Relaxed point defects in ScAgSCl2 (P21/m)

Each is one defect in a periodic cell, named by the atoms that it adds and removes. Nearby atoms may have rearranged, and its site needn't be the most stable one. Unless it was free, the lattice is the bulk crystal's, which may come from another functional.

Ag in place of one Cl atom (Ag11Cl19S10Sc10, charge -2), relaxed in r2SCAN+rVV10:
50
Lattice="-6.9423 7.4296 -0.1206 6.8534 0 -8.6093 -7.0312 -3.7148 -8.8504" pbc="T T T"
Ag -6.697 2.816 -16.503
Sc -3.003 0.913 -16.05
Cl -0.961 -2.811 -14.727
Cl -4.077 -0.97 -14.676
Cl -3.988 2.746 -14.647
Cl -3.281 4.622 -11.88
Cl -3.134 0.86 -11.802
Cl -6.27 2.793 -11.83
Cl -3.168 -2.8 -11.721
Cl -6.294 -0.914 -11.673
Cl 0.665 -0.919 -11.711
Cl 0.651 2.756 -11.638
Sc -4.261 2.7 -10.476
Sc 2.679 -0.894 -10.378
Sc -11.096 2.801 -10.441
Sc -4.179 -0.929 -10.322
Ag -7.357 1.131 -10.067
Ag -0.515 4.615 -9.967
Ag -0.415 0.732 -9.924
S -9.048 -0.957 -9.022
S -9.042 2.697 -9
S -2.073 2.748 -9.008
S -4.885 4.644 -8.981
S -2.078 6.54 -8.979
S -2.078 -0.894 -8.898
Ag -7.288 4.579 -8.866
S -5.072 0.973 -8.793
S -4.956 -2.804 -8.711
S 1.905 0.88 -8.723
S 1.897 4.603 -8.678
Ag -6.618 -0.925 -7.869
Ag 0.315 2.715 -7.697
Sc -2.918 0.917 -7.382
Sc -9.685 4.642 -7.352
Sc -2.879 4.618 -7.449
Sc 3.999 0.905 -7.212
Ag -6.786 3.261 -6.451
Ag -6.68 5.98 -6.546
Cl -7.727 0.867 -6.112
Cl -0.826 4.633 -6.053
Cl -0.794 0.928 -6.014
Cl -3.973 2.824 -5.999
Cl -3.994 6.44 -5.992
Cl -3.909 -0.902 -5.945
Ag -8.032 4.745 -4.625
Cl -3.016 0.975 -3.08
Cl -3.093 4.631 -3.031
Cl -6.199 6.479 -3.002
Sc -4.116 2.762 -1.661
Ag -0.37 0.954 -1.266

Ag in place of one Cl atom (Ag11Cl19S10Sc10, charge +1, atomic moments summing to 0.6 μB), loosely relaxed in r2SCAN+rVV10:
50
Lattice="-6.9423 7.4296 -0.1206 6.8534 0 -8.6093 -7.0312 -3.7148 -8.8504" pbc="T T T"
Ag -6.738 2.788 -16.371
Sc -2.999 0.946 -15.936
Cl -0.879 -2.722 -14.642
Cl -4.037 -0.893 -14.582
Cl -3.958 2.846 -14.571
Cl -3.262 -2.768 -11.755
Cl -6.344 -0.911 -11.665
Cl -3.142 0.951 -11.681
Cl -6.273 2.801 -11.696
Cl -3.118 4.658 -11.677
Cl 0.652 -0.854 -11.596
Cl 0.578 2.789 -11.544
Ag -7.757 4.684 -10.612
Sc -11.252 2.764 -10.547
Sc -4.258 -0.861 -10.367
Sc 2.703 -0.891 -10.26
Sc -4.208 2.815 -10.333
Ag -7.387 0.955 -10
Ag -0.499 4.638 -9.761
Ag -0.417 0.827 -9.646
S -9.101 2.775 -9.004
S -9.033 -0.893 -8.934
S -5.072 -2.783 -8.795
S -2.068 -0.968 -8.844
S -2.087 2.77 -8.809
S -2.109 6.528 -8.829
S -5.024 0.963 -8.718
S -4.99 4.704 -8.732
S 1.951 0.954 -8.641
S 1.923 4.674 -8.617
Ag -6.852 3.228 -8.003
Ag -6.61 -0.837 -7.642
Ag 0.364 2.713 -7.452
Sc -9.964 4.641 -7.479
Sc -2.885 0.91 -7.226
Sc -2.853 4.649 -7.214
Sc 4.045 0.938 -7.084
Ag -6.868 5.88 -7.047
Cl -7.722 1.128 -6.051
Cl -3.866 -0.98 -5.85
Cl -0.765 0.722 -5.927
Cl -0.775 4.61 -5.889
Cl -3.97 6.496 -5.875
Cl -3.929 2.783 -5.85
Ag -6.861 3.755 -5.273
Cl -3.065 0.97 -2.982
Cl -3.095 4.658 -3.008
Cl -6.291 6.421 -3.013
Sc -4.098 2.81 -1.606
Ag -0.452 0.924 -1.197

Ag in place of one Cl atom (Ag11Cl19S10Sc10, charge -1, atomic moments summing to 0.7 μB), loosely relaxed in r2SCAN+rVV10:
50
Lattice="-6.9423 7.4296 -0.1206 6.8534 0 -8.6093 -7.0312 -3.7148 -8.8504" pbc="T T T"
Ag -6.71 2.807 -16.514
Sc -2.996 0.912 -16.013
Cl -0.944 -2.807 -14.743
Cl -4.069 -0.974 -14.672
Cl -3.993 2.746 -14.632
Cl -3.128 0.871 -11.792
Cl -6.279 2.802 -11.826
Cl -3.232 4.626 -11.843
Cl -3.145 -2.812 -11.734
Cl -6.289 -0.931 -11.676
Cl 0.649 -0.92 -11.701
Cl 0.635 2.791 -11.634
Sc -4.287 2.69 -10.475
Sc -11.102 2.789 -10.475
Sc -4.171 -0.955 -10.363
Sc 2.65 -0.879 -10.377
Ag -7.331 1.125 -10.063
Ag -0.423 0.746 -9.918
Ag -0.507 4.614 -9.923
S -9.045 -0.931 -9.031
S -9.032 2.696 -8.995
S -2.091 2.754 -8.984
S -4.902 4.643 -8.961
S -2.098 6.523 -8.975
S -2.067 -0.916 -8.889
Ag -7.302 4.567 -8.906
S -5.035 0.933 -8.807
S -4.967 -2.81 -8.746
S 1.915 0.912 -8.737
S 1.915 4.614 -8.68
Ag -6.62 -0.916 -7.859
Ag 0.306 2.71 -7.692
Sc -2.9 0.9 -7.357
Sc -9.744 4.632 -7.359
Sc -2.869 4.612 -7.416
Sc 4.027 0.933 -7.229
Ag -6.676 5.983 -6.577
Ag -6.79 3.259 -6.466
Cl -7.725 0.874 -6.092
Cl -0.793 0.922 -5.995
Cl -3.981 2.812 -5.998
Cl -0.822 4.631 -6.041
Cl -3.987 6.464 -6.015
Cl -3.904 -0.906 -5.926
Ag -8.015 4.754 -4.633
Cl -3.037 0.968 -3.083
Cl -3.087 4.635 -3.052
Cl -6.212 6.474 -3.011
Sc -4.106 2.785 -1.687
Ag -0.398 0.949 -1.257

Ag in place of one S atom (Ag11Cl20S9Sc10, charge +1), loosely relaxed in r2SCAN+rVV10:
50
Lattice="-6.9423 7.4296 -0.1206 6.8534 0 -8.6093 -7.0312 -3.7148 -8.8504" pbc="T T T"
Ag -6.811 2.664 -16.509
Sc -3.01 0.926 -15.955
Cl -0.855 -2.775 -14.669
Cl -4.065 -0.911 -14.604
Cl -4.046 2.881 -14.645
Cl -3.219 -2.786 -11.684
Cl -6.363 -0.908 -11.687
Cl -3.116 0.944 -11.694
Cl -6.333 2.756 -11.669
Cl -3.168 4.623 -11.726
Cl 0.6 -0.918 -11.552
Cl 0.596 2.777 -11.52
Sc -11.214 2.719 -10.578
Sc -4.279 -0.867 -10.474
Sc -4.27 2.804 -10.35
Sc 2.703 -0.913 -10.277
Ag -7.657 0.991 -10.111
Ag -0.665 4.623 -10.005
Ag -7.429 4.657 -9.994
Ag -0.617 0.856 -9.916
S -9.083 -0.924 -8.965
S -9.143 2.891 -8.908
S -2.127 6.526 -8.856
S -2.223 -1.037 -8.768
S -5.027 0.872 -8.755
S -2.143 2.737 -8.822
S -5.009 4.661 -8.764
S 1.926 0.914 -8.613
S 1.923 4.676 -8.649
Ag -4.912 -2.769 -8.323
Ag -6.749 -0.803 -7.765
Ag -6.613 2.74 -7.798
Ag 0.31 2.761 -7.679
Ag 0.275 -0.872 -7.615
Sc -2.929 0.917 -7.175
Sc -2.884 4.642 -7.222
Sc 4.06 0.932 -7.072
Sc -9.376 4.634 -7.014
Cl -7.795 1.011 -6.026
Cl -3.944 -1.047 -5.88
Cl -0.856 0.906 -5.895
Cl -4.015 2.784 -5.895
Cl -0.807 4.581 -5.923
Cl -7.315 4.651 -5.86
Cl -3.94 6.495 -5.875
Cl -3.087 0.933 -2.99
Cl -3.064 4.617 -3.001
Cl -6.254 6.49 -2.976
Sc -4.181 2.74 -1.636
Ag -0.062 0.92 -1.055

Ag in place of one S atom (Ag11Cl20S9Sc10, charge +3), relaxed in r2SCAN+rVV10:
50
Lattice="-6.9423 7.4296 -0.1206 6.8534 0 -8.6093 -7.0312 -3.7148 -8.8504" pbc="T T T"
Ag -6.654 2.674 -16.452
Sc -3.108 0.938 -15.97
Cl -0.62 -2.777 -14.911
Cl -4 -0.927 -14.583
Cl -4.145 2.88 -14.6
Cl -3.068 1.172 -11.815
Cl -3.105 -2.784 -11.718
Cl -3.288 4.654 -11.73
Cl -6.443 2.729 -11.603
Cl -6.265 -1.083 -11.534
Cl 0.575 2.774 -11.502
Cl 0.47 -0.924 -11.403
Sc -10.999 2.544 -10.867
Sc -4.046 -0.708 -10.721
Sc 2.637 -0.89 -10.259
Sc -4.368 2.87 -10.336
Ag -0.765 4.587 -10.117
Ag -7.654 1.129 -9.881
Ag -0.74 0.809 -9.843
Ag -7.461 4.571 -9.703
S -9.081 -0.853 -8.992
S -9.382 3.007 -8.876
S -2.099 6.498 -8.881
S -5.07 0.761 -8.842
S -2.225 2.7 -8.837
S 1.897 4.769 -8.759
S -2.406 -1.121 -8.727
S -5.036 4.687 -8.702
Ag -4.75 -2.8 -8.567
S 1.925 0.942 -8.577
Ag 0.281 2.799 -7.819
Ag -6.558 -0.855 -7.68
Ag -6.356 2.769 -7.561
Ag 0.326 -0.87 -7.511
Sc -3.003 0.904 -7.161
Sc -2.842 4.626 -7.211
Sc 4.07 0.959 -7.146
Sc -9.449 4.645 -6.821
Cl -7.804 1.084 -6.169
Cl -0.9 0.854 -5.959
Cl -0.732 4.543 -5.993
Cl -4.027 2.783 -5.863
Cl -3.806 6.524 -5.86
Cl -4.042 -1.039 -5.817
Cl -7.371 4.678 -5.755
Cl -2.915 4.418 -3.104
Cl -3.108 0.894 -2.993
Cl -6.17 6.578 -2.909
Sc -4.2 2.693 -1.653
Ag -0.382 0.911 -1.101

Ag in place of one S atom (Ag11Cl20S9Sc10, charge -1), relaxed in r2SCAN+rVV10:
50
Lattice="-6.9423 7.4296 -0.1206 6.8534 0 -8.6093 -7.0312 -3.7148 -8.8504" pbc="T T T"
Ag -7.024 3.149 -16.344
Sc -3.014 0.934 -16.026
Cl -3.915 2.929 -14.743
Cl -4.166 -0.862 -14.642
Cl -1.318 -2.835 -14.229
Cl -3.278 -2.792 -11.719
Cl 0.629 -0.951 -11.65
Cl -6.304 -0.879 -11.742
Cl -3.089 0.898 -11.693
Cl -6.235 2.717 -11.738
Cl -3.138 4.647 -11.713
Cl 0.538 2.853 -11.528
Sc -4.199 2.749 -10.388
Sc -11.213 2.828 -10.441
Sc -4.241 -0.96 -10.337
Sc 2.667 -0.922 -10.279
Ag -7.454 4.586 -10.181
Ag -6.973 -2.744 -9.938
Ag -7.39 0.759 -9.906
Ag -0.487 0.958 -9.918
Ag -0.515 4.795 -9.788
S -8.94 2.714 -9.061
S -9.19 -0.946 -8.975
S -1.987 -0.906 -8.912
S -2.113 2.82 -8.831
S -5.071 4.602 -8.823
S -2.251 6.512 -8.835
S -4.976 0.886 -8.749
S 1.86 0.94 -8.646
S 1.863 4.732 -8.604
Ag -4.807 -2.755 -8.281
Ag -6.585 2.668 -7.703
Ag -6.976 -1.322 -7.566
Ag 0.336 -0.922 -7.571
Ag 0.307 2.845 -7.546
Sc -9.272 4.614 -7.38
Sc -2.851 0.902 -7.271
Sc -2.982 4.651 -7.255
Sc 3.965 0.937 -7.079
Cl -7.772 0.81 -6.078
Cl -3.823 -1.086 -6.021
Cl -0.875 4.732 -5.963
Cl -0.824 0.947 -5.882
Cl -3.963 2.741 -5.898
Cl -7.354 4.575 -5.904
Cl -4.12 6.473 -5.911
Cl -3.152 0.96 -2.982
Cl -3.135 4.661 -2.971
Cl -6.261 6.531 -2.983
Sc -4.223 2.835 -1.623

Ag in place of one S atom (Ag11Cl20S9Sc10, charge +2, atomic moments summing to 0.7 μB), relaxed in r2SCAN+rVV10:
50
Lattice="-6.9423 7.4296 -0.1206 6.8534 0 -8.6093 -7.0312 -3.7148 -8.8504" pbc="T T T"
Ag -6.716 2.716 -16.482
Sc -3.076 0.928 -15.983
Cl -0.752 -2.78 -14.763
Cl -4.034 -0.923 -14.608
Cl -4.111 2.874 -14.614
Cl -3.112 1.055 -11.768
Cl -3.164 -2.786 -11.717
Cl -3.248 4.625 -11.726
Cl -6.353 -0.957 -11.65
Cl -6.405 2.738 -11.635
Cl 0.578 2.768 -11.503
Cl 0.519 -0.944 -11.445
Sc -11.12 2.619 -10.752
Sc -4.192 -0.791 -10.635
Sc 2.672 -0.898 -10.27
Sc -4.343 2.828 -10.337
Ag -0.708 4.618 -10.063
Ag -0.716 0.821 -9.909
Ag -7.606 1.119 -9.858
Ag -7.434 4.545 -9.778
S -9.068 -0.883 -8.993
S -9.3 2.97 -8.878
S -2.096 6.519 -8.882
S -5.073 0.796 -8.801
S -2.196 2.709 -8.844
S -2.333 -1.098 -8.73
S -5.02 4.677 -8.729
S 1.891 4.724 -8.718
S 1.93 0.927 -8.6
Ag -4.759 -2.795 -8.51
Ag 0.284 2.765 -7.777
Ag -6.626 -0.904 -7.683
Ag 0.259 -0.849 -7.613
Ag -6.372 2.767 -7.545
Sc -2.966 0.905 -7.182
Sc -2.841 4.642 -7.237
Sc 4.075 0.955 -7.132
Sc -9.424 4.635 -6.879
Cl -7.804 1.051 -6.121
Cl -0.748 4.57 -5.985
Cl -0.883 0.881 -5.935
Cl -3.999 2.788 -5.874
Cl -3.848 6.512 -5.887
Cl -4.001 -1.038 -5.837
Cl -7.345 4.691 -5.8
Cl -2.988 4.521 -3.057
Cl -3.112 0.913 -3.001
Cl -6.234 6.542 -2.978
Sc -4.183 2.719 -1.648
Ag -0.154 0.931 -1.046

Ag in place of one Sc atom (Ag11Cl20S10Sc9, charge -2), relaxed in r2SCAN+rVV10:
50
Lattice="-6.9423 7.4296 -0.1206 6.8534 0 -8.6093 -7.0312 -3.7148 -8.8504" pbc="T T T"
Ag -6.48 2.835 -16.191
Sc -3.006 0.968 -15.995
Cl -4.134 -0.993 -14.684
Cl -0.974 -2.801 -14.626
Cl -4.241 2.513 -14.541
Cl -3.197 0.905 -11.759
Cl -3.123 4.653 -11.84
Cl -3.2 -2.783 -11.726
Cl -6.328 -0.866 -11.66
Cl -6.335 2.861 -11.685
Cl 0.656 -0.993 -11.611
Cl 0.618 2.719 -11.563
Sc -11.161 2.794 -10.463
Sc -4.218 2.806 -10.48
Sc -4.235 -0.939 -10.323
Sc 2.742 -0.93 -10.339
Ag -0.522 0.842 -9.953
Ag -7.446 0.913 -9.919
Ag -0.484 4.692 -9.874
Ag -7.498 4.622 -9.759
S -9.082 -0.976 -8.976
S -9.043 2.688 -9.015
S -2.095 -0.847 -8.902
S -2.124 2.828 -8.914
S -4.984 4.66 -8.879
S -2.102 6.52 -8.906
S -5.019 1.004 -8.814
S -4.967 -2.787 -8.732
S 1.914 0.881 -8.696
S 1.907 4.601 -8.689
Ag 0.281 2.741 -7.671
Ag -6.615 2.736 -7.578
Ag -6.392 -0.943 -7.478
Ag 0.314 -0.932 -7.506
Sc -2.884 0.891 -7.288
Sc -2.912 4.656 -7.329
Sc 4.02 0.921 -7.157
Ag -9.818 4.631 -6.987
Cl -7.821 0.82 -6.007
Cl -3.959 2.845 -5.956
Cl -7.417 4.622 -5.995
Cl -0.83 4.664 -5.988
Cl -0.837 0.998 -5.909
Cl -4.002 6.487 -5.939
Cl -4.133 -0.643 -5.832
Cl -3.015 0.956 -3.008
Cl -3.139 4.629 -3.043
Cl -6.215 6.51 -2.952
Sc -4.125 2.77 -1.668
Ag -0.262 0.957 -0.92

Ag in place of one Sc atom (Ag11Cl20S10Sc9, charge -1, atomic moments summing to 0.8 μB), loosely relaxed in r2SCAN+rVV10:
50
Lattice="-6.9423 7.4296 -0.1206 6.8534 0 -8.6093 -7.0312 -3.7148 -8.8504" pbc="T T T"
Ag -6.473 2.798 -16.153
Sc -2.955 0.977 -16.013
Cl -4.097 -0.93 -14.662
Cl -0.949 -2.81 -14.639
Cl -4.076 2.676 -14.605
Cl -3.154 0.901 -11.776
Cl -3.141 4.673 -11.771
Cl -3.148 -2.768 -11.741
Cl -6.308 -0.932 -11.691
Cl -6.273 2.829 -11.737
Cl 0.573 -0.959 -11.489
Cl 0.58 2.758 -11.521
Sc -11.086 2.76 -10.527
Sc -4.218 2.8 -10.463
Sc -4.233 -0.93 -10.364
Sc 2.734 -0.928 -10.273
Ag -0.709 0.914 -10.113
Ag -7.389 0.821 -9.936
Ag -7.461 4.578 -9.847
Ag -0.487 4.705 -9.778
S -8.973 2.634 -9.114
S -9.083 -0.998 -8.974
S -2.092 -0.861 -8.854
S -2.108 2.757 -8.871
S -2.106 6.52 -8.859
S -4.948 -2.789 -8.754
S -5.012 0.978 -8.821
S -4.966 4.625 -8.831
S 1.938 4.636 -8.682
S 1.887 0.881 -8.638
Ag 0.308 2.72 -7.64
Ag -6.624 2.78 -7.577
Ag -6.395 -0.962 -7.475
Ag 0.352 -0.912 -7.54
Ag -9.839 4.712 -7.339
Sc -2.879 4.658 -7.283
Sc -2.955 0.905 -7.18
Sc 4.01 0.937 -7.112
Cl -7.629 4.69 -6.076
Cl -7.773 0.855 -6.025
Cl -0.808 4.623 -5.955
Cl -0.884 0.976 -5.883
Cl -4.011 2.861 -5.935
Cl -3.979 6.476 -5.897
Cl -4.192 -0.661 -5.787
Cl -3.165 4.562 -3.056
Cl -3.064 0.933 -2.987
Cl -6.21 6.545 -2.891
Sc -4.152 2.738 -1.628
Ag -0.298 0.953 -0.964

Sc in place of one Cl atom (Ag10Cl19S10Sc11, charge +2), relaxed in r2SCAN+rVV10:
50
Lattice="-6.9423 7.4296 -0.1206 6.8534 0 -8.6093 -7.0312 -3.7148 -8.8504" pbc="T T T"
Ag -6.715 2.79 -16.367
Sc -3.122 0.939 -15.999
Cl -0.907 -2.682 -14.821
Cl -4.158 -1.005 -14.772
Cl -1.089 0.878 -14.574
Cl -4.163 2.787 -14.642
Cl -3.139 0.865 -11.859
Cl -6.325 2.793 -11.869
Cl -3.055 4.615 -11.898
Cl -3.067 -2.794 -11.823
Cl 0.632 -0.811 -11.783
Cl -6.336 -0.979 -11.732
Sc -4.302 2.746 -10.617
Sc -4.2 -0.937 -10.535
Sc 2.665 -0.946 -10.546
Sc -10.898 2.854 -10.507
Ag -7.3 1.224 -10.02
Ag -0.39 0.496 -9.764
Ag -0.476 4.618 -9.715
S -9.023 -0.796 -9.054
S -2.06 2.672 -9.076
S -4.958 4.646 -9.053
S -2.07 6.574 -9.089
S -5.105 -2.851 -8.949
S -2.105 -1.066 -8.861
S -4.988 0.902 -8.901
S -8.989 2.795 -8.888
S 1.941 4.673 -8.856
S 1.964 0.904 -8.813
Ag -7.17 4.638 -8.028
Ag -6.6 -0.689 -7.726
Ag 0.328 2.569 -7.702
Sc -2.82 4.62 -7.666
Sc -2.897 0.833 -7.481
Sc -10.122 4.632 -7.487
Sc 4.103 1.016 -7.329
Cl -0.862 4.563 -6.15
Cl -4.097 2.909 -6.105
Cl -4.009 6.41 -6.106
Cl -3.975 -0.908 -5.947
Cl -0.979 1.018 -5.898
Ag -7.729 3.349 -5.666
Ag -7.727 5.976 -5.68
Sc -5.22 4.678 -4.74
Cl -3.043 1.001 -3.161
Cl -6.129 2.936 -3.234
Cl -3.098 4.639 -3.246
Cl -6.041 6.444 -3.244
Sc -4.029 2.714 -1.659
Ag -0.46 1.053 -1.196

Sc in place of one Cl atom (Ag10Cl19S10Sc11, charge +4), loosely relaxed in r2SCAN+rVV10:
50
Lattice="-6.9423 7.4296 -0.1206 6.8534 0 -8.6093 -7.0312 -3.7148 -8.8504" pbc="T T T"
Ag -6.785 2.775 -16.24
Sc -3.099 1.024 -15.802
Cl -0.876 -2.686 -14.602
Cl -4.042 -0.959 -14.584
Cl -4.316 2.827 -14.536
Cl -6.39 -1.032 -11.801
Cl -3.242 0.934 -11.757
Cl -3.182 -2.806 -11.747
Cl -6.466 2.735 -11.659
Cl -3.246 4.627 -11.724
Cl 0.568 -0.711 -11.55
Sc -4.329 -0.902 -10.504
Sc -4.338 2.76 -10.424
Sc -11.114 2.872 -10.377
Ag -7.629 4.718 -10.439
Sc 2.678 -0.936 -10.312
Ag -7.336 0.821 -10.023
Ag -0.526 0.915 -9.781
Ag -0.463 4.504 -9.535
S -5.314 -2.777 -8.907
S -9.037 -0.767 -8.88
S -2.134 2.677 -8.922
S -2.069 6.542 -8.912
S -2.242 -1.092 -8.822
S -5.03 0.888 -8.755
S -9.17 2.89 -8.805
S -5.002 4.643 -8.711
S 1.903 4.67 -8.683
S 1.939 0.895 -8.575
Ag -6.742 2.949 -8.023
Ag 0.146 -1.218 -7.822
Sc -10.407 4.648 -7.431
Sc -2.712 4.622 -7.425
Ag -6.669 -0.631 -7.339
Sc -2.856 0.775 -7.299
Ag 0.421 2.595 -7.294
Sc 4.167 1.031 -7.144
Cl -0.782 0.527 -5.983
Cl -7.818 1.399 -6.004
Cl -3.982 2.857 -5.898
Cl -0.807 4.49 -5.904
Cl -3.927 6.385 -5.89
Cl -4.053 -0.893 -5.822
Sc -4.945 4.633 -4.441
Cl -6.087 6.353 -3.197
Cl -6.08 2.933 -3.145
Cl -3.09 0.973 -2.979
Cl -3.002 4.643 -3.006
Sc -4.089 2.696 -1.442
Ag -0.627 1.058 -1.242

Sc in place of one Cl atom (Ag10Cl19S10Sc11, charge +1, atomic moments summing to 0.8 μB), relaxed in r2SCAN+rVV10:
50
Lattice="-6.9423 7.4296 -0.1206 6.8534 0 -8.6093 -7.0312 -3.7148 -8.8504" pbc="T T T"
Ag -6.7 2.794 -16.405
Sc -3.102 0.951 -16.04
Cl -0.908 -2.707 -14.815
Cl -4.155 -0.996 -14.786
Cl -4.166 2.774 -14.655
Cl -1.082 0.838 -14.59
Cl -3.137 0.867 -11.863
Cl -6.308 2.81 -11.877
Cl -3.061 4.616 -11.898
Cl -3.105 -2.787 -11.829
Cl 0.645 -0.828 -11.782
Cl -6.339 -0.938 -11.739
Sc -4.292 2.741 -10.61
Sc -4.212 -0.931 -10.521
Sc 2.676 -0.947 -10.527
Sc -10.97 2.825 -10.55
Ag -7.3 1.262 -9.994
Ag -0.365 0.46 -9.73
Ag -0.492 4.62 -9.736
S -9.023 -0.818 -9.053
S -2.065 2.677 -9.072
S -2.075 6.568 -9.082
S -4.949 4.641 -9.046
S -5.111 -2.824 -8.944
S -2.132 -1.04 -8.865
S -4.998 0.919 -8.903
S -9.002 2.799 -8.916
S 1.97 0.901 -8.816
S 1.929 4.653 -8.841
Ag -7.166 4.683 -8.046
Ag -6.583 -0.719 -7.74
Ag 0.331 2.582 -7.715
Sc -2.821 4.615 -7.638
Sc -2.924 0.868 -7.454
Sc -10.105 4.611 -7.506
Sc 4.095 0.999 -7.321
Cl -0.832 4.575 -6.15
Cl -4.034 2.897 -6.108
Cl -3.963 6.427 -6.093
Cl -3.98 -0.918 -5.951
Cl -0.966 1.009 -5.917
Ag -7.666 3.313 -5.746
Ag -7.749 5.952 -5.679
Sc -5.248 4.707 -4.698
Cl -3.039 0.987 -3.165
Cl -6.155 2.921 -3.169
Cl -3.072 4.618 -3.214
Cl -6.121 6.493 -3.155
Sc -4.03 2.727 -1.677
Ag -0.459 1.059 -1.205

Sc in place of one Cl atom (Ag10Cl19S10Sc11, charge +3, atomic moments summing to 0.7 μB), loosely relaxed in r2SCAN+rVV10:
50
Lattice="-6.9423 7.4296 -0.1206 6.8534 0 -8.6093 -7.0312 -3.7148 -8.8504" pbc="T T T"
Ag -6.752 2.772 -16.307
Sc -3.037 1.027 -15.842
Cl -0.874 -2.732 -14.599
Cl -4.014 -0.933 -14.578
Cl -4.239 2.83 -14.558
Cl -3.215 -2.789 -11.781
Cl -6.385 -0.976 -11.825
Cl -3.219 0.937 -11.739
Cl -6.413 2.77 -11.683
Cl -3.223 4.63 -11.706
Cl 0.557 -0.743 -11.508
Sc -4.343 -0.903 -10.494
Sc -11.169 2.787 -10.501
Ag -7.74 4.683 -10.498
Sc -4.319 2.758 -10.405
Sc 2.682 -0.937 -10.284
Ag -7.345 0.836 -10.046
Ag -0.468 0.977 -9.733
Ag -0.47 4.492 -9.531
S -5.327 -2.77 -8.942
S -9.005 -0.803 -8.875
S -2.146 2.684 -8.888
S -9.16 2.879 -8.852
S -2.088 6.525 -8.873
S -2.257 -1.038 -8.823
S -5.05 0.899 -8.757
S -5 4.642 -8.698
S 1.913 4.644 -8.658
S 1.949 0.893 -8.57
Ag -6.757 2.954 -8.061
Ag 0.113 -1.242 -7.883
Sc -10.398 4.638 -7.521
Ag -6.623 -0.714 -7.365
Sc -2.745 4.606 -7.362
Sc -2.916 0.813 -7.253
Ag 0.479 2.633 -7.247
Sc 4.157 1.026 -7.136
Cl -0.789 0.551 -6.016
Cl -7.768 1.346 -6.018
Cl -3.97 2.854 -5.873
Cl -0.793 4.528 -5.895
Cl -3.928 6.437 -5.875
Cl -4.036 -0.938 -5.819
Sc -5.008 4.731 -4.355
Cl -6.084 2.918 -3.078
Cl -6.261 6.422 -3.104
Cl -3.093 0.948 -2.988
Cl -2.947 4.589 -2.972
Sc -4.057 2.704 -1.447
Ag -0.643 1.032 -1.282

Sc in place of one S atom (Ag10Cl20S9Sc11, charge +1), relaxed in r2SCAN+rVV10:
50
Lattice="-6.9423 7.4296 -0.1206 6.8534 0 -8.6093 -7.0312 -3.7148 -8.8504" pbc="T T T"
Ag -6.978 3.265 -16.494
Sc -3.026 0.847 -16.14
Cl -4.03 2.967 -14.769
Cl -4.067 -0.919 -14.649
Cl -1.329 -3.088 -13.937
Sc -5.817 4.656 -13.891
Cl 0.735 -1.046 -11.951
Cl -6.177 2.873 -12.041
Cl -2.991 1.103 -11.913
Cl -3.201 4.694 -11.905
Cl -3.372 -2.88 -11.825
Cl -6.308 -0.793 -11.849
Cl 0.512 2.739 -11.574
Sc -4.151 -0.819 -10.811
Sc -11.362 2.779 -10.566
Sc -4.147 2.799 -10.449
Sc 2.831 -0.868 -10.301
Ag -7.452 4.528 -10.097
Ag -7.399 0.567 -9.898
Ag -0.475 0.989 -9.858
Ag -0.457 4.759 -9.928
S -9.049 2.685 -9.179
S -2.038 -0.891 -9.123
S -9.155 -1.017 -8.998
S -4.976 0.862 -8.986
S -5.079 4.652 -8.971
S -2.114 2.878 -8.928
S -2.16 6.479 -8.834
Ag -5.116 -2.433 -8.748
S 1.889 0.898 -8.695
S 1.821 4.697 -8.62
Ag -6.594 2.622 -7.889
Sc -9.52 4.63 -7.68
Ag 0.27 -0.929 -7.625
Sc -2.882 0.972 -7.463
Ag -7.134 -1.395 -7.359
Ag 0.382 2.829 -7.44
Sc -3.019 4.644 -7.259
Sc 3.982 0.865 -7.132
Cl -7.799 0.854 -6.165
Cl -7.614 4.549 -6.176
Cl -3.89 -1.073 -6.072
Cl -0.912 0.938 -6.016
Cl -4.072 2.691 -6.046
Cl -0.924 4.714 -6.015
Cl -4.169 6.463 -5.965
Cl -3.154 0.992 -3.065
Cl -3.23 4.635 -3.05
Cl -6.402 6.668 -2.881
Sc -4.238 2.813 -1.686

Sc in place of one S atom (Ag10Cl20S9Sc11, charge +3), relaxed in r2SCAN+rVV10:
50
Lattice="-6.9423 7.4296 -0.1206 6.8534 0 -8.6093 -7.0312 -3.7148 -8.8504" pbc="T T T"
Sc -2.941 0.769 -16.001
Sc 0.983 -2.872 -14.983
Cl -4.152 2.931 -14.7
Cl -4.157 -0.886 -14.588
Cl -1.223 -2.748 -14.241
Cl -3.071 1.035 -11.804
Cl -3.177 4.683 -11.83
Cl -6.274 2.794 -11.748
Cl -3.215 -2.804 -11.584
Cl 0.663 -0.944 -11.618
Cl 0.673 2.733 -11.601
Cl -6.307 -1.02 -11.501
Ag -0.799 4.666 -10.568
Sc -4.132 -0.754 -10.528
Ag -7.812 0.959 -10.51
Sc -11.14 2.64 -10.545
Sc -4.207 2.869 -10.393
Sc 2.739 -0.903 -10.268
Ag -7.402 4.685 -10.05
Ag -0.609 0.877 -9.978
Ag -6.302 -2.779 -9.277
S -9.031 -1.045 -8.92
S -9.084 2.814 -8.903
S -2.031 2.885 -8.885
S -2.16 -0.996 -8.801
S -4.864 0.971 -8.817
S -4.997 4.659 -8.792
S 1.854 0.934 -8.704
S 2.048 4.546 -8.699
S -2.154 6.564 -8.746
Ag -6.78 -0.374 -8.094
Ag 0.133 5.911 -8.078
Ag -6.633 2.712 -7.953
Ag 0.314 -0.92 -7.635
Ag 0.27 2.803 -7.636
Sc -2.765 1.087 -7.315
Sc -9.339 4.634 -7.227
Sc -2.915 4.69 -7.162
Sc 3.807 0.906 -7.11
Cl -4.13 -1.166 -6.007
Cl -7.783 0.969 -6.011
Cl -0.812 0.852 -5.913
Cl -3.952 2.747 -5.91
Cl -7.418 4.592 -5.904
Cl -0.807 4.713 -5.872
Cl -4.088 6.485 -5.839
Cl -3.072 4.609 -3.105
Cl -3.008 0.864 -3.033
Cl -6.224 6.68 -2.802
Sc -4.095 2.678 -1.75
